Relaxed structures: amorphous Hf61Ta33Al6 oxide

A learned potential made each cell by melting and quenching, and DFT then relaxed it at 0 K.

A cell of the glass, with its volume free (Al2Hf19O66Ta10), relaxed in r2SCAN+rVV10:
97
Lattice="10.6959 0 0 0 10.6959 0 0 0 10.6959" pbc="T T T"
O 8.099 0.67 0.044
Ta 5.03 2.865 0.008
O 9.293 2.917 0.134
O 3.108 9.304 0.073
O 0.405 4.88 0.166
O 7.774 7.905 0.225
O 3.732 1.21 0.342
Al 5.97 7.996 0.274
Hf 10.177 0.975 0.385
O 5.854 9.859 0.792
Ta 1.503 9.048 0.884
O 8.782 5.666 1.004
O 2.822 6.012 1.183
O 3.829 3.54 1.4
O 6.152 1.773 1.631
Hf 2.356 2.123 1.628
O 1.488 0.114 1.652
Ta 7.319 0.119 1.7
Hf 10.067 4.031 1.7
O 5.427 7.349 1.914
Hf 8.502 7.435 2.008
O 9.323 10.489 1.962
O 10.485 2.023 2.19
O 5.959 4.514 2.268
O 10.409 7.906 2.303
O 1.392 3.782 2.455
Hf 4.274 5.536 2.478
O 2.137 8.424 2.573
O 8.375 3.781 2.84
O 7.38 9.112 2.769
Ta 6.637 2.988 3.129
O 7.786 1.21 3.35
O 3.075 1.356 3.379
O 10.213 4.948 3.638
O 7.688 6.575 3.63
Hf 9.858 0.868 3.68
Hf 2.611 10.122 3.681
O 4.592 9.691 3.848
Hf 5.892 8.201 3.86
O 3.139 4.754 4.009
Ta 0.487 8.019 4.088
O 0.49 10.057 4.052
O 5.162 2.731 4.186
Al 8.492 5.075 4.19
O 4.608 6.701 4.249
Ta 1.203 4.245 4.326
O 1.311 6.322 4.393
O 0.433 2.387 4.863
O 7.229 3.983 4.969
O 2.185 8.422 5.127
Hf 4.413 1.264 5.224
O 9.735 7.904 5.173
O 2.733 0.126 5.614
O 9.165 0.41 5.59
Hf 3.097 6.403 5.55
O 6.141 0.393 5.652
O 6.959 8.476 5.784
O 8.999 5.507 5.908
O 1.853 4.648 6.108
Ta 7.654 10.34 6.451
O 3.956 2.329 6.723
O 9.144 2.785 6.672
Hf 8.402 7.248 6.689
Ta 7.826 4.068 6.822
O 4.018 7.953 6.823
Hf 10.672 1.428 6.881
O 4.161 5.394 7.008
Hf 2.483 9.368 7.022
O 8.905 9.089 7.432
O 0.648 10.302 7.512
Hf 3.029 3.767 7.601
O 6.955 5.999 7.564
O 1.302 7.848 7.726
O 1.275 2.597 7.762
O 6.62 3.061 7.755
O 7.55 0.532 8.01
Hf 5.021 6.837 8.22
O 3.608 10.461 8.323
O 8.834 4.263 8.733
O 9.213 6.972 8.65
Hf 10.506 8.666 8.652
O 1.597 4.828 8.772
O 9.844 1.596 8.86
Hf 7.769 2.19 9.263
Hf 0.116 3.473 9.315
O 3.413 6.683 9.329
O 4.028 3.659 9.379
O 5.372 8.713 9.352
O 5.751 1.311 9.649
Hf 7.934 5.841 9.859
Ta 4.565 10.458 9.904
O 6.006 6.367 10.029
Ta 1.932 6.034 10.244
O 0.114 9.883 10.307
O 6.726 3.678 10.361
O 0.832 7.58 10.379
O 1.119 2.234 10.642

A cell of the glass, with its volume free (Al2Hf19O66Ta10), relaxed in r2SCAN+rVV10:
97
Lattice="10.6706 0 0 0 10.6706 0 0 0 10.6706" pbc="T T T"
O 3.71 3.727 0.058
O 8.08 6.16 0.21
O 7.707 10.657 0.157
O 4.422 0.995 0.337
Hf 6.187 7.067 0.749
O 10.267 5.117 0.94
Ta 3.836 9.811 0.926
O 1.346 2.89 1.026
O 5.948 5.1 1.301
O 0.272 9.809 1.435
O 9.007 2.71 1.457
O 2.647 5.567 1.459
O 8.023 8.111 1.639
O 3.232 8.198 1.685
O 5.65 9.014 1.708
Ta 9.166 6.407 1.94
Ta 7.461 9.992 1.947
Ta 10.523 3.58 2.086
Hf 3.19 3.683 2.101
O 3.475 0.069 2.654
O 6.266 0.578 2.705
Al 3.282 6.682 2.724
O 10.489 7.459 2.701
O 5.022 3.025 2.789
O 5.202 6.885 2.8
O 8.757 0.104 2.961
O 7.697 5.945 3.023
Ta 5.857 4.834 3.152
Hf 10.665 10.496 3.177
O 0.117 1.867 3.323
O 1.492 3.879 3.394
O 9.87 4.97 3.378
O 3.907 5.046 3.495
Al 5.505 8.443 3.506
O 7.339 3.545 3.757
O 7.057 8.946 4.064
Hf 6.289 1.844 4.245
O 2.35 7.123 4.156
O 1.519 10.058 4.475
Ta 3.372 10.533 4.518
O 2.727 1.854 4.597
Hf 0.368 7.232 4.65
O 4.248 8.845 4.633
O 9.975 9.165 4.741
Ta 1.051 2.743 4.919
Hf 8.425 4.897 4.897
O 6.432 5.543 5.054
O 4.903 0.745 5.327
O 9.033 6.817 5.439
O 7.784 1.351 5.483
O 5.198 3.196 5.562
O 10.114 3.744 5.704
Hf 8.195 8.646 5.67
O 1.134 5.74 5.792
O 0.001 1.274 5.858
Hf 2.871 7.008 6.3
O 1.201 8.18 6.288
O 2.084 3.306 6.509
Hf 0.547 10.046 6.484
O 2.664 0.228 6.572
Hf 3.828 2.119 6.624
O 7.803 3.925 6.707
Hf 8.948 2.16 6.832
Hf 5.836 4.676 6.823
O 4.75 6.39 6.838
O 9.243 9.705 7.099
O 6.873 8.69 7.274
Hf 0.801 4.724 7.494
O 3.616 8.527 7.544
O 4.582 3.547 8.034
O 2.413 5.935 7.971
O 0.003 2.809 8.09
O 9.899 5.885 8.118
O 4.707 0.996 8.193
O 6.796 5.862 8.305
Hf 5.332 7.729 8.391
O 1.086 9.924 8.423
O 8.242 1.087 8.45
Hf 3.164 10.277 8.556
Hf 8.007 9.644 8.831
O 2.543 1.724 8.985
Ta 8.427 5.474 9.146
O 8.668 3.707 9.426
O 1.307 4.369 9.529
O 9.451 8.676 9.626
Ta 0.99 2.447 9.706
Ta 4.67 2.362 9.753
O 6.794 8.188 9.785
O 4.526 9.28 9.781
O 4.644 6.604 10.024
Hf 2.697 5.82 10.085
O 10.318 1.264 10.224
O 6.429 2.623 10.176
O 1.505 7.362 10.226
Hf 0.593 9.084 10.279
Hf 8.313 1.928 10.379
O 2.319 10.229 10.536

A cell of the glass, with its volume free (Al2Hf19O66Ta10), relaxed in r2SCAN+rVV10:
97
Lattice="10.5663 0 0 0 10.5663 0 0 0 10.5663" pbc="T T T"
O 4.5 2.966 0.001
O 9.658 6.965 0.24
Ta 1.416 0.917 0.539
O 7.195 5.018 0.476
Ta 5.98 8.143 0.505
O 1.593 2.972 0.64
Hf 5.082 1.176 0.67
O 3.05 5.038 0.763
O 6.362 9.97 0.811
O 7.145 1.804 0.864
Hf 5.25 4.637 0.886
O 4.983 6.607 1.158
Hf 2.933 7.16 1.213
O 3.218 0.603 1.335
O 10.484 4.829 1.262
O 1.073 8.136 1.377
O 8.916 9.823 1.372
O 4.17 8.777 1.454
Hf 8.773 5.756 1.639
O 7.42 7.631 1.718
Ta 1.513 4.377 2.087
O 0.742 0.887 2.298
O 5.542 3.608 2.629
O 5.322 1.188 2.805
Hf 7.235 2.351 2.841
O 1.929 6.184 2.782
O 8.477 3.932 2.873
O 2.768 3.131 3.002
Ta 7.979 9.31 2.952
Hf 4.123 9.988 3.159
Hf 0.637 7.886 3.27
O 7.824 0.521 3.443
O 9.627 6.589 3.386
O 5.99 9.156 3.399
Al 4.286 2.478 3.593
O 0.513 3.764 3.658
O 2.359 8.915 3.658
O 9.797 9.29 3.941
Hf 1.358 1.803 3.991
O 3.275 1 4.164
O 5.454 6.207 4.193
O 9.925 1.765 4.639
O 7.75 8.027 4.594
Hf 9.363 3.779 4.851
O 7.183 2.878 4.962
O 4.579 3.353 5.133
Hf 5.829 7.891 5.113
O 7.98 5.336 5.163
O 4.301 9.182 5.174
Hf 6.044 4.796 5.441
O 0.821 7.545 5.433
O 1.228 0.068 5.607
Hf 9.183 6.957 5.557
Hf 9.719 0.054 5.704
Hf 2.414 9.031 5.742
O 2.616 5.187 5.838
O 1.797 2.575 5.852
O 10.401 5.27 6.049
O 7.908 0.522 6.229
Al 3.178 3.59 6.16
O 9.235 8.775 6.649
O 9.021 3.033 6.779
O 5.345 6.309 6.793
Ta 7.139 2.091 6.884
Ta 1.375 6.095 6.908
O 5.527 1.071 7.008
O 6.312 8.794 6.973
O 2.79 7.544 7.052
O 6.576 3.998 7.364
O 8.134 6.638 7.431
O 3.163 10.216 7.361
O 10.417 0.96 7.531
Hf 1.851 1.326 7.457
O 3.443 2.887 7.732
Ta 5.047 10.071 7.971
Ta 7.981 8.505 8.115
O 0.358 7.147 8.268
O 0.908 3.265 8.417
O 2.472 5.34 8.425
Hf 4.085 6.665 8.385
Ta 9.697 2.702 8.606
O 7.84 1.798 8.686
Hf 7.232 5.334 8.822
O 7.007 10.003 8.909
O 8.909 4.321 9.161
O 4.809 8.355 9.259
O 9.309 9.192 9.337
O 2.308 1.478 9.432
O 5.175 5.269 9.382
O 4.726 0.456 9.476
Hf 2.735 3.563 9.526
O 7.108 7.362 9.578
O 2.345 7.386 9.928
Ta 0.381 8.05 9.986
O 9.966 1.514 10.224
O 1.047 9.884 10.166
Hf 8.263 0.326 10.367

A cell of the glass, with its volume free (AlHf19O67Ta11), relaxed in r2SCAN+rVV10:
98
Lattice="10.8492 0 0 0 10.8492 0 0 0 10.8492" pbc="T T T"
O 4.726 7.552 0.077
O 9.309 1.419 0.31
Ta 6.416 8.296 0.328
O 6.088 4.197 0.383
O 8.598 9.263 0.391
O 0.326 10.119 0.393
Ta 7.852 5.03 0.667
O 7.592 6.825 0.887
O 1.235 3.037 1.1
O 9.503 4.146 1.08
Hf 9.47 10.764 1.489
O 2.2 7.779 1.592
O 3.978 3.079 1.668
O 4.413 5.848 2.118
O 3.615 9.631 2.148
Hf 1.515 9.816 2.084
O 5.957 8.513 2.212
Ta 5.263 4.24 2.283
O 2.513 1.05 2.54
O 7.296 4.304 2.477
O 10.525 8.796 2.455
O 0.129 0.414 2.769
O 9.298 6.23 2.863
Hf 3.924 7.669 2.953
O 5.584 0.593 3.077
Hf 1.037 2.507 3.092
O 0.466 4.545 3.146
O 9.814 2.444 3.212
O 8.325 10.84 3.186
Ta 3.857 0.159 3.548
Hf 9.188 4.325 3.497
Hf 6.673 9.752 3.649
Ta 9.665 7.807 3.764
O 7.913 8.28 4.098
O 2.064 9.724 4.093
O 5.247 4.105 4.234
O 2.518 6.885 4.338
O 5.284 6.801 4.369
O 4.684 9.23 4.399
Hf 9.674 0.844 4.551
O 2.205 3.36 4.649
Hf 1.297 5.166 4.857
O 0.073 6.961 4.948
O 0.632 1.475 5.017
O 7.688 5.101 5.04
O 10.31 9.488 5.116
O 8.133 2.368 5.236
O 3.789 0.816 5.342
O 10.231 4.282 5.355
Ta 5.749 5.461 5.485
Hf 1.531 8.412 5.453
O 6.502 10.301 5.668
Hf 2.214 1.658 6.178
Ta 5.036 8.975 6.418
O 9.169 0.484 6.516
O 3.26 8.497 6.515
Hf 7.155 1.183 6.573
Hf 8.671 4.153 6.555
O 4.193 5.149 6.632
O 8.23 8.155 6.654
O 5.917 7.353 6.837
O 1.353 5.492 6.961
Hf 9.64 9.441 7.11
O 0.532 8.385 7.245
O 1.634 0.173 7.352
O 6.797 5.051 7.376
O 2.444 3.062 7.509
O 9.38 5.774 7.55
O 5.678 1.973 7.729
O 8.078 2.715 7.85
Ta 7.728 6.893 7.945
O 5.033 10.072 7.938
Ta 2.971 4.774 8.043
O 7.528 0.072 8.318
Hf 0.305 6.669 8.41
O 2.474 6.473 8.95
O 9.348 7.888 8.85
O 10.119 10.412 8.966
O 10.301 2.888 9.123
Hf 6.316 3.573 9.069
Hf 8.934 1.365 9.241
Ta 5.737 0.456 9.293
O 4.349 4.089 9.262
O 6.82 7.672 9.349
Hf 1.439 10.51 9.262
O 7.842 4.907 9.629
O 1.891 4.14 9.796
O 0.762 8.184 9.841
O 3.033 9.572 9.941
O 7.026 1.896 9.992
O 1.802 1.343 10.071
O 4.43 1.472 10.091
O 10.679 5.64 10.084
Al 10.004 8.938 10.185
Hf 2.753 7.752 10.505
Ta 0.093 3.86 10.569
Hf 3.022 2.734 10.724
O 6.104 10.114 10.7

A cell of the glass, with its volume free (Al2Hf19O66Ta10), relaxed in r2SCAN+rVV10:
97
Lattice="10.6899 0 0 0 10.6899 0 0 0 10.6899" pbc="T T T"
O 3.165 4.717 0.056
O 7.959 9.267 0.235
Ta 0.305 1.634 0.417
Hf 8.846 5.36 0.413
Ta 6.439 10.398 0.594
O 0.503 10.385 0.676
O 7.48 6.879 0.781
O 7.145 4.028 1.043
O 4.536 10.595 0.99
O 4.799 2.579 1.146
O 10.014 8.1 1.064
Hf 3.734 8.664 1.059
O 7.366 1.348 1.372
O 1.97 1.887 1.374
O 2.503 6.942 1.551
O 10 2.378 1.766
O 9.734 5.126 2.082
Hf 3.559 1.219 2.183
O 2.448 9.812 2.2
Hf 8.214 8.18 2.329
Hf 0.371 9.23 2.438
O 6.795 9.781 2.487
O 9.21 10.137 2.552
Hf 5.931 3.527 2.676
O 5.014 5.217 2.872
O 4.269 8.137 2.924
Al 7.861 0.592 2.986
Hf 9.688 3.655 3.341
O 2.18 4.672 3.283
Hf 3.404 6.262 3.271
O 4.059 2.797 3.597
O 7.6 6.65 3.591
O 9.767 8.023 3.729
O 7.677 3.733 3.772
O 6.383 1.467 3.928
O 1.619 7.797 3.875
O 3.489 0.496 4.07
O 8.968 1.51 4.154
O 0.752 10.19 4.242
O 0.675 2.509 4.27
Hf 2.987 9.264 4.304
Ta 2.378 3.288 4.562
O 9.772 5.101 4.756
Ta 8.219 6.038 5.246
O 3.832 6.798 5.223
O 4.781 9.425 5.329
Hf 10.577 0.943 5.438
Hf 0.199 8.291 5.364
O 7.176 8.444 5.448
Hf 7.586 2.449 5.525
Hf 4.875 1.021 5.555
O 1.966 4.49 5.882
O 3.117 2.12 6.022
O 9.651 9.858 6.149
O 6.293 6.149 6.166
Ta 5.341 7.83 6.236
O 1.995 9.37 6.19
O 6.948 0.426 6.335
O 5.731 2.782 6.25
O 7.825 4.36 6.274
O 9.27 7.15 6.493
O 9.191 1.883 6.593
O 1.13 7.083 6.692
Ta 7.838 9.549 6.794
Hf 2.933 5.854 6.894
O 0.842 1.555 7.144
O 4.226 0.342 7.341
O 3.895 7.673 7.549
Hf 6.197 4.389 7.635
O 4.262 4.666 7.574
O 10.272 4.48 7.775
O 6.278 8.557 7.795
Ta 2.698 1.295 7.881
Hf 2.163 8.652 8.13
Hf 10.461 6.351 8.169
Hf 9.882 2.663 8.35
O 7.679 2.9 8.378
O 1.923 6.104 8.637
O 8.407 9.109 8.595
O 6.353 6.116 8.91
O 0.294 8.357 8.871
O 2.079 10.481 8.866
O 3.393 2.313 9.22
O 8.806 6.677 9.358
O 0.815 2.658 9.643
O 5.714 3.62 9.585
Ta 7.085 7.653 9.568
O 9.63 0.846 9.748
O 6.516 0.869 9.805
O 2.751 7.967 10.095
Hf 9.846 9.465 10.108
O 9.033 3.492 10.222
Ta 7.237 2.649 10.282
Al 4.156 3.349 10.354
O 0.182 5.712 10.409
Ta 1.998 6.117 10.563
O 5.576 8.593 10.626

A cell of the glass, with its volume free (Al2Hf19O66Ta10), relaxed in r2SCAN+rVV10:
97
Lattice="10.6133 0 0 0 10.6133 0 0 0 10.6133" pbc="T T T"
O 0.174 0.636 0.181
Ta 9.964 4.912 0.268
Hf 8.267 8.311 0.278
O 2.011 9.685 0.332
Ta 2.333 7.624 0.427
O 4.202 8.526 0.391
O 8.085 4.734 0.749
Hf 5.006 5.062 0.88
O 3.273 6.122 0.991
O 10.384 3.119 1.106
O 0.604 6.359 1.178
O 8.043 1.709 1.476
O 6.88 9.259 1.682
O 9.566 9.429 1.701
Hf 4.879 9.886 1.676
Hf 0.866 10.246 1.922
O 6.238 6.383 2.053
O 8.624 7.11 2.125
O 6.271 3.851 2.344
O 9.85 4.998 2.27
O 1.663 8.206 2.26
O 5.375 1.103 2.502
Ta 7.848 5.212 2.648
O 3.183 2.738 2.8
O 3.117 10.484 2.769
Ta 6.976 2.087 2.929
O 4.477 8.261 2.879
O 0.443 1.344 3.035
Ta 10.558 6.747 3.059
O 4.29 5.341 3.2
Hf 10.389 3.228 3.304
Hf 8.137 9.342 3.284
O 8.389 3.409 3.518
O 1.209 4.641 3.711
O 7.954 0.598 3.833
Ta 5.472 6.859 3.791
Ta 3.028 4.17 3.91
O 1.031 9.789 4.039
O 9.618 8.259 4.09
Hf 2.818 8.751 4.051
Hf 4.003 1.315 4.183
O 9.317 5.731 4.261
O 6.845 5.649 4.447
O 1.171 7.186 4.496
O 6.624 8.369 4.499
Al 0.603 0.822 4.793
O 5.906 2.046 4.772
O 4.504 10.096 4.945
O 4.01 7.107 5.042
O 10.61 2.481 5.282
O 3.597 3.181 5.344
O 2.303 0.992 5.43
Ta 0.167 8.662 5.708
Al 5.841 9.358 5.823
O 10.126 10.403 5.775
O 2.198 8.768 6.043
Hf 8.355 5.558 6.079
O 8.279 3.452 6.156
O 7.242 10.285 6.339
Hf 7.087 1.895 6.405
O 9.377 7.347 6.523
Hf 3.347 7.365 6.981
O 5.059 8.505 7.181
Hf 10.021 2.924 7.29
O 9.88 4.994 7.316
O 3.969 5.378 7.335
O 6.847 5.809 7.315
Hf 2.452 1.366 7.427
O 1.628 6.286 7.382
O 1.564 3.311 7.518
O 8.682 1.383 7.641
O 0.305 8.757 7.659
O 6.197 2.95 7.846
O 5.674 0.321 8.061
O 0.609 1.101 8.113
Hf 10.44 6.815 8.284
Ta 2.365 4.76 8.419
O 2.808 10.261 8.436
Hf 7.712 10.262 8.363
Hf 5.609 4.869 8.481
O 3.809 2.226 8.587
O 3.333 7.635 8.987
Hf 4.626 9.262 9.121
Hf 0.849 9.952 9.268
Ta 5.475 1.787 9.441
O 9.554 3.443 9.382
O 0.856 5.203 9.533
O 9.238 9.53 9.542
O 6.736 8.874 9.56
O 7.382 1.126 9.749
O 3.64 4.576 9.738
O 0.902 7.854 9.774
O 9.146 6.636 9.92
O 5.858 6.033 10.041
O 5.677 3.402 10.376
O 4.784 0.334 10.514
Hf 9.24 1.827 10.527
